Relaxed structures: amorphous Hf86Zr14 oxynitride with 22% N

A learned potential made each cell by melting and quenching, and DFT then relaxed it at 0 K.

A cell of the glass, with its volume free (Hf30N14O49Zr5), relaxed in r2SCAN+rVV10:
98
Lattice="10.7712 0 0 0 10.7712 0 0 0 10.7712" pbc="T T T"
O 4.208 0.656 0.087
O 8.499 8.296 0.242
O 2.052 2.742 0.313
Hf 2.772 7.276 0.314
O 1.948 5.39 0.395
Hf 6.261 7.396 0.439
O 2.752 9.343 0.701
O 0.292 0.293 0.774
O 6.093 2.428 0.851
Hf 4.077 2.578 0.894
N 5.965 9.535 0.852
N 8.024 0.553 1.148
O 9.474 5.266 1.103
O 0.885 7.613 1.183
O 6.89 5.486 1.267
N 4.451 6.92 1.294
Zr 9.706 1.682 1.601
Hf 7.867 9.397 1.948
Hf 4.276 10.105 1.877
Hf 0.879 9.444 1.965
O 8.176 3.138 2.056
Hf 1.821 4.254 2.177
N 4.008 4.038 2.389
O 4.706 1.231 2.583
Hf 6.784 1.68 2.611
O 10.713 3.468 2.588
O 2.307 0.104 2.703
Hf 5.381 5.601 2.694
O 6.754 7.78 2.686
O 9.761 9.442 2.756
Hf 8.893 4.967 3.048
O 1.763 5.699 3.44
O 2.059 2.726 3.625
O 9.741 1.12 3.681
O 7.102 10.6 3.658
O 1.559 8.752 3.764
O 4.361 9.431 3.779
O 7.089 5.121 4.022
O 9.859 6.461 4.029
Hf 4.043 2.824 4.196
O 4.777 6.66 4.319
N 6.209 2.573 4.359
Hf 0.208 2.543 4.482
Hf 5.96 8.289 4.567
Hf 2.601 10.4 4.557
O 9.217 3.676 4.651
Hf 1.055 7.021 4.685
Hf 9.248 10.141 4.758
O 7.995 8.51 4.877
O 1.055 0.751 5.405
O 3.869 4.317 5.407
N 3.783 1.133 5.511
Zr 5.991 0.814 5.6
O 10.48 8.81 5.595
Hf 7.422 3.748 5.71
Hf 9.154 7.259 5.997
O 2.672 7.346 6.067
O 5.615 9.641 6.089
O 8.176 0.23 6.204
O 0.913 3.401 6.151
Hf 4.294 6.003 6.293
N 0.225 6.298 6.486
O 6.019 7.234 6.502
O 8.47 5.425 6.62
Zr 2.219 1.814 6.969
N 6.505 2.159 6.955
O 9.063 2.979 7.143
O 5.993 4.764 7.055
Hf 10.408 4.521 7.416
N 8.348 8.012 7.796
Hf 1.58 7.021 7.923
Hf 6.391 8.941 7.87
Hf 8.265 1.372 7.951
O 3.59 2.91 7.954
O 3.258 5.628 8.058
Hf 7.23 6.093 8.223
N 2.047 0.418 8.534
O 0.958 2.888 8.506
Hf 5.58 3.308 8.486
O 5.121 10.393 8.702
O 9.945 0.296 8.767
N 0.809 5.384 8.922
O 7.544 10.319 8.997
N 6.02 7.476 9.225
O 3.017 8.079 9.204
Hf 2.434 4.125 9.328
O 8.946 5.31 9.298
N 0.216 7.977 9.258
Hf 9.312 9.086 9.255
N 7.181 2.26 9.461
Hf 3.366 10.065 9.49
O 6.532 4.766 9.56
Zr 0.598 1.343 9.756
O 4.309 3.791 10.144
Hf 6.406 0.533 10.422
Zr 10.532 6.293 10.456
O 9.765 2.641 10.588
Hf 7.957 3.958 10.767

A cell of the glass, with its volume free (Hf31N14O51Zr5), relaxed in r2SCAN+rVV10:
101
Lattice="10.6616 0 0 0 10.6616 0 0 0 10.6616" pbc="T T T"
O 6.686 3.81 0.039
Hf 5.331 7.408 0.295
O 0.868 0.54 0.455
Hf 4.68 1.116 0.525
N 4.183 5.303 0.455
O 1.37 5.404 0.548
O 1.012 8.218 0.565
Hf 7.513 10.212 0.555
Hf 2.751 3.768 1.016
Hf 8.596 4.514 0.989
O 8.971 8.73 1.018
O 6.965 6.244 1.178
Hf 10.381 1.926 1.387
Hf 1.903 9.877 1.543
O 6.484 8.651 1.625
Zr 5.633 4.559 1.827
O 9.464 6.295 1.781
O 6.101 0.442 1.852
O 8.801 0.685 1.97
N 4.49 2.863 2.015
O 4.162 8.097 2.023
Hf 0.793 6.61 2.063
O 3.559 0.183 2.445
Hf 8.008 7.61 2.438
O 1.888 2.6 2.498
N 10.061 3.703 2.467
O 7.454 4.224 2.798
O 2.395 5.399 2.887
O 1.743 8.218 2.988
Hf 5.281 9.635 3.013
O 0.474 10.51 3.036
O 5.209 5.88 3.337
Hf 3.789 1.934 3.66
O 7.283 9.335 3.807
Zr 8.863 -0.001 3.86
Hf 1.16 4.025 3.87
O 0.06 5.838 3.904
Zr 3.5 6.993 3.963
Hf 8.998 4.706 4.069
O 9.562 8.561 4.062
O 7.824 6.484 4.215
O 5.033 0.608 4.64
O 4.458 8.68 4.62
Hf 0.874 9.161 4.654
O 7.895 1.419 4.939
O 2.343 2.625 4.977
N 4.911 3.366 5.051
O 10.311 3.409 5.105
Hf 6.075 5.25 5.052
O 2.331 10.486 5.23
O 1.861 7.467 5.253
O 7.69 3.874 5.55
O 10.295 0.504 5.608
O 1.734 4.956 5.718
N 4.351 6.039 5.779
Hf 8.566 7.805 5.809
Hf 6.181 2.089 6.037
Hf 4.172 9.956 6.22
Hf 9.158 2.434 6.342
Hf 1.576 1.386 6.394
Hf 3.397 4.15 6.416
O 9.492 6.043 6.386
O 10.509 8.559 6.446
O 6.883 6.555 6.602
O 8.102 9.531 6.696
Zr 0.789 6.529 6.757
O 3.229 8.366 7.147
O 5.372 0.635 7.189
O 5.625 8.823 7.184
O 7.947 1.238 7.568
O 2.616 2.635 7.591
Hf 4.822 7 7.596
O 2.641 0.163 7.708
Hf 9.754 10.433 7.671
N 0.057 1.8 7.855
N 6.09 3.309 7.868
O 8.819 3.748 7.91
N 3.647 5.215 8.198
Zr 8.017 5.744 8.21
O 0.955 5.033 8.296
Hf 6.752 10.088 8.272
O 8.887 7.5 8.494
O 1.162 7.429 8.681
Hf 2.502 9.059 8.889
O 0.55 9.797 8.905
Hf 10.471 3.66 9.137
O 6.142 6.116 9.116
Hf 7.473 2.419 9.263
Hf 4.999 4.197 9.336
Hf 2.148 1.413 9.431
N 8.707 10.104 9.407
Hf 2.431 6.066 9.599
N 3.792 7.613 9.58
N 6.364 0.869 9.933
O 9.237 5.284 9.877
Hf 9.972 8.461 9.913
O 6.348 8.864 9.883
N 3.692 2.63 10.127
N 3.202 10.483 10.398
O 1.154 2.942 10.509
N 9.143 2.71 10.607

A cell of the glass, with its volume free (Hf30N14O49Zr5), relaxed in r2SCAN+rVV10:
98
Lattice="10.6516 0 0 0 10.6516 0 0 0 10.6516" pbc="T T T"
O 3.395 2.643 0.05
N 9.225 3.397 0.002
O 6.484 1.459 0.397
O 3.862 5.599 0.374
O 3.967 8.696 0.405
Hf 5.397 10.352 0.425
N 1.185 5.947 0.531
O 9.133 6.141 0.45
Hf 0.011 10.214 0.468
O 1.542 0.98 0.572
Hf 7.8 7.988 0.774
Hf 8.284 2.063 1.306
Zr 10.305 4.621 1.322
Hf 5.681 5.237 1.442
O 1.598 3.747 1.455
O 6.543 9.24 1.922
N 4.012 0.235 2.127
N 9.485 0.446 2.107
Hf 2.719 2.022 2.05
O 7.002 3.708 2.093
Hf 2.594 5.65 2.102
O 1.259 9.667 2.246
O 4.047 3.942 2.312
Hf 3.178 8.885 2.264
O 7.229 6.63 2.382
O 4.428 6.848 2.379
O 9.115 8.489 2.367
O 9.358 3.232 2.814
O 2.022 7.352 3.06
Hf 8.003 10.132 3.123
O 6.858 1.11 3.188
N 10.433 5.495 3.295
N 1.265 1.848 3.621
O 5.766 5.192 3.643
Hf 9.062 6.913 3.569
Zr 0.263 0.046 3.708
Hf 5.794 7.3 3.867
O 4.417 8.847 3.938
Zr 5.078 0.293 3.982
Hf 7.568 4.086 3.979
O 2.299 4.853 4.034
O 3.898 2.063 4.15
Hf 0.098 3.603 4.448
Zr 4.279 4.041 4.418
O 7.064 8.815 4.589
Zr 1.209 6.614 4.831
O 9.096 10.4 4.805
O 8.002 5.882 4.959
O 10.069 7.637 5.121
O 8.893 3.146 5.297
O 6.197 3.482 5.396
Hf 2.364 1.279 5.537
O 4.995 6.71 5.617
N 1.071 10.416 5.627
N 3.975 10.533 5.7
O 6.485 0.751 5.888
O 2.2 7.85 6.022
O 1.065 2.781 6.09
N 0.281 5.226 6.106
O 3.502 4.475 6.262
Hf 7.85 9.917 6.322
Hf 4.048 8.477 6.382
Hf 7.547 2.399 6.666
Hf 9.215 6.441 6.832
Hf 1.689 4.29 7.258
O 8.182 8.194 7.3
O 5.911 9.352 7.303
O 8.675 0.828 7.397
O 3.091 1.677 7.436
Hf 5.099 5.328 7.39
Hf 1.106 9.392 7.394
Hf 4.866 0.531 7.451
N 7.105 5.752 7.781
O 10.644 7.801 7.801
O 5.898 2.301 7.91
N 3.038 9.322 8.089
O 8.454 3.331 8.19
N 4.633 7.124 8.179
Hf 6.561 7.745 8.524
O 9.7 5.674 8.637
O 1.987 5.986 8.707
O 0.603 0.3 8.766
O 4.077 4.175 8.765
Hf 9.863 2.106 9
N 1.169 3.098 8.971
Hf 2.36 1.246 9.335
N 4.44 0.612 9.515
Hf 3.105 7.75 9.471
Hf 8.037 4.921 9.584
Hf 5.225 2.612 9.778
Hf 0.027 7.06 9.819
O 6.716 9.146 10.027
Hf 2.401 4.442 10.125
O 1.334 8.639 10.137
O 9.22 0.83 10.355
O 6.314 4.149 10.422
O 6.75 6.594 10.372
O 9.444 8.632 10.406

A cell of the glass, with its volume free (Hf30N14O49Zr5), relaxed in r2SCAN+rVV10:
98
Lattice="10.6239 0 0 0 10.6239 0 0 0 10.6239" pbc="T T T"
N 0.536 1.894 0.198
O 10.401 9.534 0.263
O 7.987 3.822 0.67
N 10.387 4.59 0.757
N 6.795 6.266 0.812
Hf 2.424 7.909 0.802
N 8.341 1.05 0.853
Hf 4.078 2.561 0.912
Hf 1.441 0.284 0.951
O 4.41 7.464 1.039
O 2.022 5.931 1.197
N 4.696 4.626 1.3
O 9.395 7.028 1.357
Hf 9.687 2.696 1.524
O 7.697 9.13 1.491
N 6.004 2.299 1.678
O 2.404 3.52 1.672
O 3.077 1.082 1.906
Hf 6.545 4.431 2.079
Hf 6.032 7.983 2.147
O 5.435 10.038 2.061
Zr 9.701 8.858 2.272
Hf 0.12 5.88 2.397
N 0.903 7.851 2.396
O 2.858 9.133 2.473
O 0.326 10.58 2.534
Hf 7.149 0.645 2.569
Hf 3.24 5.134 2.696
O 8.377 2.151 3.186
O 0.204 2.534 3.295
O 9.137 4.806 3.284
O 6.332 6.336 3.416
Hf 3.931 10.586 3.356
O 3.867 6.927 3.635
O 8.729 10.086 3.765
N 1.532 5.734 4.022
O 9.19 7.389 3.959
O 6.735 3.904 4.051
Zr 2.021 7.87 4.099
O 5.926 8.749 4.243
O 3.698 3.98 4.269
Zr 0.36 0.723 4.357
N 5.452 1.016 4.422
Hf 9.352 3.211 4.629
Hf 7.872 5.806 4.637
O 2.307 0.79 4.736
Hf 5.316 2.986 5.145
O 3.541 9.231 5.101
O 0.486 9.32 5.087
Hf 5.125 7.046 5.304
Hf 8.987 8.828 5.397
O 9.471 1.401 5.653
Hf 2.248 4.66 5.698
O 0.502 3.607 5.805
O 7.513 7.304 5.924
Hf 5.651 10.065 5.871
O 5.91 5.266 5.991
N 8.566 4.498 6.069
O 3.369 6.417 6.264
N 7.551 9.941 6.604
Hf 2.486 10.341 6.562
O 3.681 3.326 6.689
N 6.389 2.487 6.874
O 5.386 8.287 6.909
O 1.09 5.839 7.122
Hf 8.022 1.268 7.185
O 9.536 8.107 7.218
O 1.418 1.081 7.45
Hf 10.173 4.592 7.414
N 4.277 0.214 7.513
Hf 6.955 4.558 7.604
O 1.734 8.781 7.608
Hf 7.327 8.028 7.881
O 9.171 2.715 8.145
Hf 2.581 6.907 8.137
Hf 4.488 2.391 8.264
O 6.337 6.343 8.514
O 8.707 5.355 8.594
O 0.826 3.731 8.723
O 9.739 10.597 8.678
Hf 0.209 1.795 8.798
Hf 10.592 8.697 8.824
O 7.373 0.865 9.035
O 4.011 7.827 9.236
N 5.827 3.754 9.263
Hf 4.54 9.847 9.324
O 3.097 5.409 9.414
O 6.443 9.178 9.435
O 8.716 8.005 9.537
O 1.193 7.36 9.722
O 3.089 2.757 9.752
O 4.996 1.12 10.072
Zr 5.098 5.962 10.17
Hf 8.25 10.04 10.228
Hf 6.898 2.269 10.426
O 2.661 9.797 10.371
Hf 1.669 4.239 10.52
Zr 8.635 5.849 10.602

A cell of the glass, with its volume free (Hf31N14O51Zr5), relaxed in r2SCAN+rVV10:
101
Lattice="10.8239 0 0 0 10.8239 0 0 0 10.8239" pbc="T T T"
O 4.168 4.879 0.022
Hf 2.554 0.92 0.163
O 1.782 6.114 0.265
N 0.413 0.903 0.484
O 8.927 4.342 0.513
Hf 10.243 2.633 0.74
Hf 7.475 5.964 0.943
N 10.748 9.007 0.924
O 4.458 0.578 0.983
O 6.563 4.043 1.021
O 2.766 2.843 1.085
O 9.647 6.616 1.087
Hf 6.828 0.281 1.188
Hf 3.641 6.633 1.173
Zr 4.92 2.737 1.346
O 7.549 7.935 1.495
O 0.673 3.981 1.717
O 5.59 6.311 1.71
O 8.769 10.459 1.727
O 2.373 10.381 1.752
Hf 0.537 10.654 2.261
O 4.011 8.213 2.431
N 6.428 1.838 2.469
Hf 10.013 5.103 2.451
Zr 9.328 8.339 2.475
O 9.17 3.004 2.739
O 2.836 5.367 2.694
N 6.075 9.967 2.741
O 8.036 5.457 2.939
Hf 6.069 7.925 2.892
Hf 4.044 10.505 2.983
Hf 2.059 3.17 3.063
Hf 7.185 3.588 3.094
O 3.646 1.839 3.169
O 5.116 4.018 3.318
N 0.758 1.649 3.423
O 10.408 6.814 3.532
O 10.596 9.499 3.778
O 10.706 4.362 4.324
Hf 3.893 5.548 4.317
N 7.735 8.333 4.256
Zr 10.033 2.328 4.515
O 5.532 6.679 4.535
N 2.794 9.839 4.536
Hf 7.085 10.326 4.689
Hf 4.922 2.459 4.791
N 5.236 0.5 4.872
O 8.583 0.941 4.85
O 3.007 3.691 4.962
O 6.903 3.298 5.072
Hf 10.4 6.147 5.423
Hf 1.013 9.502 5.393
O 2.716 6.436 5.539
Hf 6.824 7.375 5.933
O 5.76 9.106 5.996
Hf 4.024 10.266 6.143
O 0.174 0.332 6.212
O 0.499 7.707 6.218
O 8.701 6.383 6.438
O 9.395 2.91 6.514
O 2.955 1.198 6.672
O 0.712 5.071 6.73
O 8.066 10.06 6.66
N 4.864 2.938 6.834
Hf 9.014 0.93 7.066
Hf 2.785 3.311 7.056
Hf 6.95 3.634 7.108
O 6.181 5.624 7.122
O 2.241 9.586 7.182
Hf 2.009 6.642 7.402
O 0.952 2.562 7.518
O 3.951 7.382 7.734
Hf 1.41 0.604 7.938
N 7.213 1.559 7.993
O 7.06 7.943 7.953
Hf 10.417 4.034 8.136
Zr 6.793 9.934 8.284
N 2.914 4.966 8.386
N 4.793 10.425 8.351
N 8.419 4.321 8.523
Hf 5.006 1.779 8.62
Hf 8.464 6.561 8.559
O 10.183 0.339 8.678
Zr 4.948 5.827 8.896
O 10.451 5.997 8.905
O 5.819 3.826 8.986
O 1.637 7.838 9.049
Hf 3.417 8.89 9.012
N 3.034 2.229 9.297
O 9.398 8.286 9.495
O 2.146 10.391 9.598
O 0.349 3.488 9.939
O 6.92 6.16 9.871
Hf 7.516 3.253 10.116
O 7.462 10.159 10.169
Hf 2.334 4.202 10.274
O 4.285 7.569 10.271
Hf 0.199 7.374 10.448
O 5.981 1.856 10.529
Hf 9.566 10.291 10.508
O 8.625 1.659 10.8

A cell of the glass, with its volume free (Hf30N14O49Zr5), relaxed in r2SCAN+rVV10:
98
Lattice="10.7827 0 0 0 10.7827 0 0 0 10.7827" pbc="T T T"
O 9.093 6.09 0.236
Hf 3.715 3.752 0.317
Hf 2.178 6.872 0.281
O 5.805 10.781 0.3
O 8.39 0.751 0.39
O 0.182 0.65 0.637
O 8.476 8.955 0.558
Hf 7.321 7.11 0.742
N 7.872 3.208 0.841
O 3.608 8.207 1.125
Hf 9.629 2.205 1.215
O 5.407 3.056 1.346
Zr 2.137 0.893 1.515
O 0.648 6.827 1.491
Hf 7.219 10.307 1.68
N 6.028 5.971 1.84
O 3.192 5.615 1.908
N 2.916 2.751 2.059
O 6.156 8.644 2.287
Hf 6.88 4.246 2.367
O 0.321 4.141 2.486
O 3.795 0.182 2.602
Hf 4.528 7.191 2.639
O 8.402 7.194 2.719
N 6.617 1.094 2.905
Hf 10.235 6.242 2.899
O 8.732 4.557 3.042
Hf 4.747 1.963 3.093
O 1.281 10.717 3.094
O 9.698 1.595 3.203
Hf 2.222 4.378 3.277
O 8.428 9.943 3.397
O 10.614 8.137 3.909
O 5.861 3.631 3.987
O 1.382 6.052 3.995
Hf 7.358 8.209 4.082
Zr 10.463 10.103 4.13
Hf 10.096 3.494 4.205
N 3.203 8.238 4.206
Hf 2.918 10.314 4.408
Hf 7.746 0.94 4.607
N 5.693 6.95 4.568
O 3.653 1.532 4.761
O 1.229 3.073 4.76
O 3.601 4.419 4.899
O 10.029 5.394 5.032
Hf 1.422 7.632 5.184
O 8.759 2.611 5.322
Hf 5.615 5.116 5.487
O 6.815 10.055 5.468
O 8.479 7.929 5.671
N 1.136 9.946 5.699
O 9.336 0.009 5.81
Hf 4.456 7.968 6.034
O 4.144 9.989 5.984
Zr 2.815 2.916 6.082
O 6.619 1.819 6.184
N 7.367 4.944 6.551
Zr 9.07 6.156 6.654
N 2.627 7.52 6.869
Hf 5.51 0.275 7.037
Hf 7.993 3.041 7.144
Hf 0.042 0.615 7.182
N 4.861 6.04 7.208
Hf 8.059 9.324 7.244
O 4.146 1.902 7.317
O 0.056 7.471 7.299
O 6.004 8.555 7.335
O 2.165 4.44 7.369
O 1.522 2.081 7.508
O 9.823 2.252 7.761
O 7.108 0.03 8.2
Hf 3.048 5.979 8.219
Hf 1.475 8.718 8.192
N 9.613 4.871 8.291
N 8.332 7.503 8.337
O 9.709 10.142 8.37
Hf 6.372 6.85 8.491
O 1.448 10.68 8.529
O 4.345 10.453 8.653
Hf 0.609 3.786 8.751
Zr 3.02 1.292 8.937
O 7.282 2.908 9.038
Hf 10.191 6.804 9.402
O 3.042 8.015 9.387
N 1.194 5.727 9.513
O 4.646 2.388 9.895
O 2.155 2.873 10.05
Hf 8.456 4.358 10.024
O 6.847 5.595 9.992
O 3.737 5.516 10.133
N 0.449 8.456 10.05
O 5.965 8.02 10.169
O 10.279 3.308 10.443
Hf 4.432 9.377 10.371
Hf 9.921 9.988 10.388
Hf 6.493 1.93 10.631
O 2.992 0.086 10.734
